Relaxed structures from a DFT study of TaCl5 adsorbed on hydroxylated bixbyite Y2O3(111), with 3.1 bridging OH per nm²

They can include metastable forms and reference structures, such as a clean host or a free molecule. Learned potentials proposed many of the starting structures, and made any amorphous part.

A slab (Cl5H12O78TaY48), relaxed in r2SCAN+rVV10 with the first 49 atoms held:
144
Lattice="14.9658 0 0 -7.4829 12.9608 0 0 0 32" pbc="T T F"
H -1.825 3.313 5.002
H 5.525 9.718 5.001
H -3.696 12.884 5
H 0.259 6.599 5.153
H -1.896 9.438 5.152
H 1.629 9.884 5.155
O -1.912 3.443 5.949
O 5.454 9.578 5.948
O -3.539 12.895 5.947
O 0.044 6.606 6.089
O -1.782 9.615 6.089
O 1.737 9.692 6.09
O 3.625 6.319 6.573
O -3.821 6.657 6.573
O 0.195 12.936 6.573
O 10.947 0.073 6.771
O 9.253 3.142 6.771
O 2.075 3.438 6.77
O 5.58 3.372 6.772
O 7.615 6.438 6.772
O 9.425 9.44 6.77
Y -1.958 5.545 7.085
Y 3.656 8.487 7.086
Y -1.699 11.879 7.085
Y 3.739 2.058 7.239
Y 7.326 2.067 7.162
Y 11.31 2.204 7.24
Y 9.509 5.306 7.162
Y 5.612 5.577 7.162
Y 7.397 8.688 7.24
Y 1.765 5.472 7.426
Y -0.001 8.637 7.362
Y -3.624 8.691 7.426
Y 1.857 11.748 7.427
Y 0.221 2.395 7.503
Y -5.519 11.567 7.505
Y 5.295 11.95 7.504
O 1.839 0.818 7.775
O 13.335 1.179 7.775
O 7.274 10.954 7.776
O 5.481 0.798 8.087
O 11.531 4.343 8.086
O -0.264 4.528 8.118
O 5.435 7.81 8.087
O 3.69 10.464 8.118
O -3.429 10.92 8.118
O -1.657 7.545 8.301
O 1.773 7.75 8.301
O -0.12 10.617 8.302
O 7.568 2.319 9.306
O 5.701 5.239 9.305
O 9.17 5.389 9.303
O 11.033 1.932 9.474
O 3.636 2.441 9.475
O 7.779 8.583 9.467
O 2.038 5.151 9.647
O -4.038 8.6 9.639
O 1.999 12.145 9.644
O 0.227 2.164 9.738
O -5.733 11.674 9.73
O 5.503 12.087 9.737
Y 2.099 0.937 10.095
Y 13.095 1.338 10.092
Y 7.253 10.665 10.105
Y 5.619 1.331 10.191
Y 10.983 4.19 10.185
Y 5.836 7.424 10.184
Y 0.011 4.348 10.338
Y -3.732 10.779 10.332
Y 3.725 10.797 10.339
Y 7.472 4.315 10.363
Y 9.128 1.214 10.477
Y 3.971 4.436 10.486
Y 1.887 7.291 10.536
Y 9.33 7.295 10.455
Y -2.106 7.687 10.536
Y 0.234 10.929 10.551
O -0.219 6.513 10.914
O 1.98 9.502 10.931
O -1.738 9.897 10.925
O 4.013 0.01 10.982
O 12.932 3.477 11.02
O 5.493 9.47 10.995
O 7.205 0.063 11.169
O 11.304 6.18 11.201
O 3.958 6.692 11.169
O 5.771 3.226 11.391
O 9.27 3.401 11.385
O 7.389 6.337 11.381
O 1.616 1.095 12.323
O 7.626 10.98 12.34
O 13.2 0.882 12.352
O 9.452 7.862 12.547
O -4.033 10.633 12.546
O 9.553 0.862 12.567
O 0.223 4.183 12.601
O 3.398 4.29 12.585
O 3.752 11.136 12.56
O -1.9 7.77 12.838
O 1.668 7.405 12.862
O 0.225 10.65 12.86
Y -1.728 3.033 13.159
Y -0.192 6.338 13.194
Y 2.179 9.615 13.201
Y 5.635 9.872 13.201
Y -1.932 10.027 13.191
Y -3.873 12.878 13.184
Y 7.485 12.927 13.3
Y 3.731 6.437 13.407
Y -3.855 6.682 13.396
Y 0.104 12.926 13.43
Y 1.955 3.011 13.533
Y 9.357 3.063 13.533
Y 5.446 3.309 13.547
Y 7.625 6.58 13.537
Y 11.283 0.143 13.608
Y 9.171 9.734 13.594
O 4.066 8.549 13.785
O -1.94 12.196 13.755
O 7.354 2.217 13.898
O 9.395 5.287 13.907
O 5.733 5.48 13.879
O 3.806 1.938 14.04
O 11.38 2.349 14.075
O -2.15 5.144 14.084
O 7.278 8.675 14.075
O -0.047 1.994 14.54
O 5.742 11.902 14.559
O -5.701 11.98 14.558
O -4.046 8.64 14.718
O 1.988 12.226 14.747
H -2.233 5.05 15.04
Cl 1.995 5.133 15.289
O -0.447 7.198 15.387
H -0.202 2.068 15.485
H 5.832 11.701 15.495
H -5.559 12.161 15.491
H -3.761 8.651 15.637
H 1.878 11.819 15.611
Cl -1.253 10.314 16.136
Cl 1.782 9.238 16.193
Ta -0.327 8.219 16.779
Cl -2.418 7.759 17.75
Cl 0.756 7.121 18.486

A slab (Cl5H12O78TaY48), relaxed in r2SCAN+rVV10 with the first 49 atoms held:
144
Lattice="14.9658 0 0 -7.4829 12.9608 0 0 0 32" pbc="T T F"
H -1.825 3.313 5.002
H 5.525 9.718 5.001
H -3.696 12.884 5
H 0.259 6.599 5.153
H -1.896 9.438 5.152
H 1.629 9.884 5.155
O -1.912 3.443 5.949
O 5.454 9.578 5.948
O -3.539 12.895 5.947
O 0.044 6.606 6.089
O -1.782 9.615 6.089
O 1.737 9.692 6.09
O 3.625 6.319 6.573
O -3.821 6.657 6.573
O 0.195 12.936 6.573
O 10.947 0.073 6.771
O 9.253 3.142 6.771
O 2.075 3.438 6.77
O 5.58 3.372 6.772
O 7.615 6.438 6.772
O 9.425 9.44 6.77
Y -1.958 5.545 7.085
Y 3.656 8.487 7.086
Y -1.699 11.879 7.085
Y 3.739 2.058 7.239
Y 7.326 2.067 7.162
Y 11.31 2.204 7.24
Y 9.509 5.306 7.162
Y 5.612 5.577 7.162
Y 7.397 8.688 7.24
Y 1.765 5.472 7.426
Y -0.001 8.637 7.362
Y -3.624 8.691 7.426
Y 1.857 11.748 7.427
Y 0.221 2.395 7.503
Y -5.519 11.567 7.505
Y 5.295 11.95 7.504
O 1.839 0.818 7.775
O 13.335 1.179 7.775
O 7.274 10.954 7.776
O 5.481 0.798 8.087
O 11.531 4.343 8.086
O -0.264 4.528 8.118
O 5.435 7.81 8.087
O 3.69 10.464 8.118
O -3.429 10.92 8.118
O -1.657 7.545 8.301
O 1.773 7.75 8.301
O -0.12 10.617 8.302
O 7.567 2.319 9.306
O 5.701 5.239 9.305
O 9.17 5.389 9.303
O 11.034 1.932 9.475
O 3.636 2.441 9.475
O 7.779 8.583 9.467
O 2.038 5.151 9.647
O -4.038 8.6 9.639
O 2 12.145 9.644
O 0.227 2.164 9.738
O -5.733 11.674 9.73
O 5.503 12.087 9.737
Y 2.099 0.937 10.095
Y 13.095 1.338 10.092
Y 7.253 10.664 10.105
Y 5.618 1.331 10.191
Y 10.983 4.19 10.185
Y 5.836 7.424 10.184
Y 0.01 4.348 10.338
Y -3.732 10.778 10.333
Y 3.725 10.797 10.339
Y 7.472 4.315 10.363
Y 9.128 1.214 10.477
Y 3.971 4.436 10.486
Y 1.887 7.291 10.536
Y 9.33 7.294 10.455
Y -2.107 7.687 10.536
Y 0.235 10.929 10.55
O -0.22 6.513 10.914
O 1.981 9.502 10.931
O -1.738 9.897 10.923
O 4.013 0.009 10.983
O 12.932 3.477 11.021
O 5.493 9.47 10.994
O 7.205 0.063 11.17
O 11.304 6.18 11.202
O 3.957 6.692 11.169
O 5.771 3.226 11.391
O 9.27 3.4 11.385
O 7.389 6.337 11.38
O 1.616 1.093 12.324
O 7.626 10.98 12.34
O 13.2 0.882 12.352
O 9.451 7.862 12.546
O -4.032 10.631 12.548
O 9.553 0.861 12.567
O 0.224 4.183 12.601
O 3.398 4.289 12.584
O 3.752 11.136 12.56
O -1.901 7.771 12.84
O 1.668 7.405 12.863
O 0.226 10.651 12.859
Y -1.728 3.032 13.16
Y -0.194 6.338 13.193
Y 2.179 9.615 13.201
Y 5.635 9.872 13.2
Y -1.928 10.029 13.188
Y -3.873 12.876 13.184
Y 7.485 12.927 13.301
Y 3.731 6.437 13.407
Y -3.857 6.681 13.397
Y 0.104 12.926 13.43
Y 1.955 3.01 13.532
Y 9.357 3.063 13.533
Y 5.445 3.309 13.547
Y 7.625 6.58 13.537
Y 11.282 0.142 13.608
Y 9.171 9.732 13.595
O 4.065 8.549 13.785
O -1.939 12.196 13.756
O 7.354 2.216 13.898
O 9.393 5.285 13.905
O 5.733 5.48 13.879
O 3.807 1.937 14.039
O 11.38 2.348 14.075
O -2.149 5.143 14.083
O 7.276 8.674 14.075
O -0.047 1.994 14.54
O 5.742 11.901 14.56
O -5.701 11.979 14.559
O -4.063 8.626 14.726
O 1.988 12.219 14.746
H -2.211 5.064 15.042
Cl 2.003 5.128 15.292
O -0.455 7.174 15.396
H -0.201 2.067 15.486
H 5.833 11.7 15.495
H -5.558 12.16 15.492
H -3.773 8.644 15.644
H 1.877 11.82 15.613
Cl -1.267 10.289 16.13
Cl 1.773 9.225 16.193
Ta -0.331 8.199 16.784
Cl -2.414 7.747 17.772
Cl 0.76 7.096 18.482

A slab (H12O78Y48), relaxed in r2SCAN+rVV10 with the first 49 atoms held:
138
Lattice="14.9658 0 0 -7.4829 12.9608 0 0 0 28" pbc="T T F"
H -1.825 3.313 5.002
H 5.525 9.718 5.001
H -3.696 12.884 5
H 0.259 6.599 5.153
H -1.896 9.438 5.152
H 1.629 9.884 5.155
O -1.912 3.443 5.949
O 5.454 9.578 5.948
O -3.539 12.895 5.947
O 0.044 6.606 6.089
O -1.782 9.615 6.089
O 1.737 9.692 6.09
O 3.625 6.319 6.573
O -3.821 6.657 6.573
O 0.195 12.936 6.573
O 10.947 0.073 6.771
O 9.253 3.142 6.771
O 2.075 3.438 6.77
O 5.58 3.372 6.772
O 7.615 6.438 6.772
O 9.425 9.44 6.77
Y -1.958 5.545 7.085
Y 3.656 8.487 7.086
Y -1.699 11.879 7.085
Y 3.739 2.058 7.239
Y 7.326 2.067 7.162
Y 11.31 2.204 7.24
Y 9.509 5.306 7.162
Y 5.612 5.577 7.162
Y 7.397 8.688 7.24
Y 1.765 5.472 7.426
Y -0.001 8.637 7.362
Y -3.624 8.691 7.426
Y 1.857 11.748 7.427
Y 0.221 2.395 7.503
Y -5.519 11.567 7.505
Y 5.295 11.95 7.504
O 1.839 0.818 7.775
O 13.335 1.179 7.775
O 7.274 10.954 7.776
O 5.481 0.798 8.087
O 11.531 4.343 8.086
O -0.264 4.528 8.118
O 5.435 7.81 8.087
O 3.69 10.464 8.118
O -3.429 10.92 8.118
O -1.657 7.545 8.301
O 1.773 7.75 8.301
O -0.12 10.617 8.302
O 7.573 2.318 9.302
O 5.686 5.238 9.312
O 9.178 5.408 9.304
O 11.02 1.929 9.475
O 3.648 2.439 9.481
O 7.773 8.582 9.484
O 2.042 5.145 9.648
O -4.03 8.607 9.646
O 1.986 12.162 9.639
O 0.226 2.144 9.736
O -5.734 11.687 9.739
O 5.506 12.082 9.732
Y 2.097 0.958 10.124
Y 13.09 1.345 10.108
Y 7.249 10.664 10.119
Y 5.625 1.348 10.178
Y 10.989 4.196 10.186
Y 5.815 7.415 10.203
Y -0.011 4.332 10.315
Y 7.489 4.331 10.339
Y -3.74 10.773 10.306
Y 3.731 10.81 10.322
Y 9.13 1.224 10.487
Y 3.962 4.434 10.507
Y 1.868 7.304 10.537
Y 9.348 7.304 10.488
Y 0.221 10.947 10.531
Y -2.076 7.671 10.565
O -0.21 6.473 10.931
O 1.965 9.55 10.892
O -1.753 9.911 10.921
O 4.035 0.015 10.997
O 12.913 3.469 10.994
O 5.479 9.456 11.016
O 7.182 0.073 11.19
O 11.323 6.195 11.194
O 3.916 6.659 11.215
O 5.823 3.233 11.392
O 9.268 3.401 11.393
O 7.387 6.334 11.389
O 13.181 0.873 12.348
O 1.706 1.091 12.394
O 7.619 10.997 12.356
O 0.228 4.061 12.499
O -4.056 10.68 12.531
O 3.773 11.146 12.529
O 9.521 0.84 12.589
O 3.515 4.134 12.628
O 9.479 7.851 12.585
O 1.623 7.552 12.794
O -1.828 7.826 12.88
O 0.177 10.677 12.867
Y 2.168 9.677 13.143
Y -3.921 12.825 13.143
Y -1.792 3.162 13.203
Y -0.108 6.191 13.239
Y 5.602 9.85 13.227
Y -1.964 10.014 13.153
Y 0.004 0.027 13.292
Y -3.709 6.59 13.428
Y 0.079 12.923 13.423
Y 9.353 3.066 13.547
Y 5.51 3.42 13.516
Y 3.52 6.418 13.484
Y 7.651 6.588 13.539
Y 11.311 0.151 13.575
Y 9.155 9.725 13.578
Y 1.838 3.315 13.701
O -2.057 5.198 13.868
O 9.393 5.274 13.922
O 5.725 5.508 13.927
O 3.983 8.575 13.886
O -1.988 12.21 13.885
O 7.336 2.211 13.956
O 11.336 2.316 14.101
O 7.276 8.681 14.101
O 3.833 1.967 14.416
O 1.75 5.329 14.434
O -0.084 2.051 14.581
O 5.74 11.911 14.563
O -5.705 11.975 14.574
O -3.921 8.749 14.704
O 2.011 12.013 14.705
H 4.152 1.622 15.258
H -0.357 2.073 15.502
H 5.841 11.71 15.497
H -5.591 12.132 15.515
H -3.765 8.755 15.652
H 1.952 11.856 15.651

A slab (H12O78Y48), relaxed in r2SCAN+rVV10 with the first 49 atoms held:
138
Lattice="14.9658 0 0 -7.4829 12.9608 0 0 0 28" pbc="T T F"
H -1.825 3.313 5.002
H 5.525 9.718 5.001
H -3.696 12.884 5
H 0.259 6.599 5.153
H -1.896 9.438 5.152
H 1.629 9.884 5.155
O -1.912 3.443 5.949
O 5.454 9.578 5.948
O -3.539 12.895 5.947
O 0.044 6.606 6.089
O -1.782 9.615 6.089
O 1.737 9.692 6.09
O 3.625 6.319 6.573
O -3.821 6.657 6.573
O 0.195 12.936 6.573
O 10.947 0.073 6.771
O 9.253 3.142 6.771
O 2.075 3.438 6.77
O 5.58 3.372 6.772
O 7.615 6.438 6.772
O 9.425 9.44 6.77
Y -1.958 5.545 7.085
Y 3.656 8.487 7.086
Y -1.699 11.879 7.085
Y 3.739 2.058 7.239
Y 7.326 2.067 7.162
Y 11.31 2.204 7.24
Y 9.509 5.306 7.162
Y 5.612 5.577 7.162
Y 7.397 8.688 7.24
Y 1.765 5.472 7.426
Y -0.001 8.637 7.362
Y -3.624 8.691 7.426
Y 1.857 11.748 7.427
Y 0.221 2.395 7.503
Y -5.519 11.567 7.505
Y 5.295 11.95 7.504
O 1.839 0.818 7.775
O 13.335 1.179 7.775
O 7.274 10.954 7.776
O 5.481 0.798 8.087
O 11.531 4.343 8.086
O -0.264 4.528 8.118
O 5.435 7.81 8.087
O 3.69 10.464 8.118
O -3.429 10.92 8.118
O -1.657 7.545 8.301
O 1.773 7.75 8.301
O -0.12 10.617 8.302
O 7.561 2.336 9.299
O 5.686 5.22 9.3
O 9.144 5.381 9.291
O 11.047 1.936 9.477
O 3.628 2.436 9.488
O 7.773 8.592 9.463
O -4.054 8.61 9.637
O 2.011 12.158 9.641
O 2.037 5.132 9.658
O -5.723 11.658 9.743
O 0.239 2.178 9.757
O 5.494 12.086 9.755
Y 2.106 0.908 10.084
Y 13.103 1.341 10.104
Y 7.241 10.668 10.114
Y 5.616 1.34 10.187
Y 10.974 4.187 10.179
Y 5.867 7.435 10.157
Y 7.466 4.314 10.366
Y 0 4.379 10.377
Y 9.319 7.287 10.438
Y -3.7 10.76 10.387
Y 3.696 10.783 10.388
Y 9.13 1.233 10.467
Y 3.975 4.421 10.494
Y 1.89 7.259 10.51
Y -2.156 7.691 10.514
Y 0.255 10.982 10.524
O -0.244 6.572 10.935
O 1.939 9.443 10.949
O -1.669 9.883 10.94
O -2.024 3.505 11.036
O 5.467 9.454 11.017
O -3.444 12.953 11.024
O 4.017 6.679 11.104
O 7.201 0.138 11.151
O 11.239 6.16 11.162
O 5.746 3.235 11.404
O 9.261 3.413 11.381
O 7.369 6.325 11.387
O 1.619 1.057 12.297
O 7.584 10.982 12.346
O 13.227 0.932 12.376
O 9.399 7.855 12.523
O 9.572 0.914 12.557
O -4.028 10.592 12.596
O 3.741 11.183 12.582
O 0.262 4.211 12.673
O 3.402 4.315 12.679
O 0.382 10.908 12.735
O 1.82 7.125 12.78
O -2.133 7.77 12.751
Y -1.694 3.094 13.171
Y -0.278 6.644 13.212
Y 1.934 9.399 13.248
Y -1.581 9.931 13.24
Y 5.542 9.895 13.221
Y -3.778 12.761 13.236
Y 3.876 6.498 13.255
Y 7.475 12.906 13.299
Y 7.613 0.032 13.428
Y 1.945 2.888 13.408
Y 11.038 6.664 13.377
Y 9.364 3.071 13.531
Y 7.628 6.587 13.543
Y 11.279 0.172 13.607
Y 5.442 3.305 13.56
Y 9.14 9.715 13.584
O 7.347 2.266 13.911
O 9.364 5.264 13.923
O 5.761 5.46 13.936
O 3.964 8.576 13.874
O -1.859 12.097 13.898
O 3.8 1.902 14.063
O 11.413 2.424 14.087
O 0.025 8.622 14.13
O 7.202 8.669 14.054
O -2.094 5.252 14.172
O 0.029 2.011 14.567
O 5.743 11.939 14.591
O -5.705 11.969 14.569
O -4.402 8.403 14.886
O 1.973 12.535 14.893
H -2.371 4.996 15.059
H -0.18 1.964 15.503
H 5.839 11.721 15.521
H -5.582 12.158 15.503
H -4.165 8.451 15.814
H 1.881 12.274 15.811
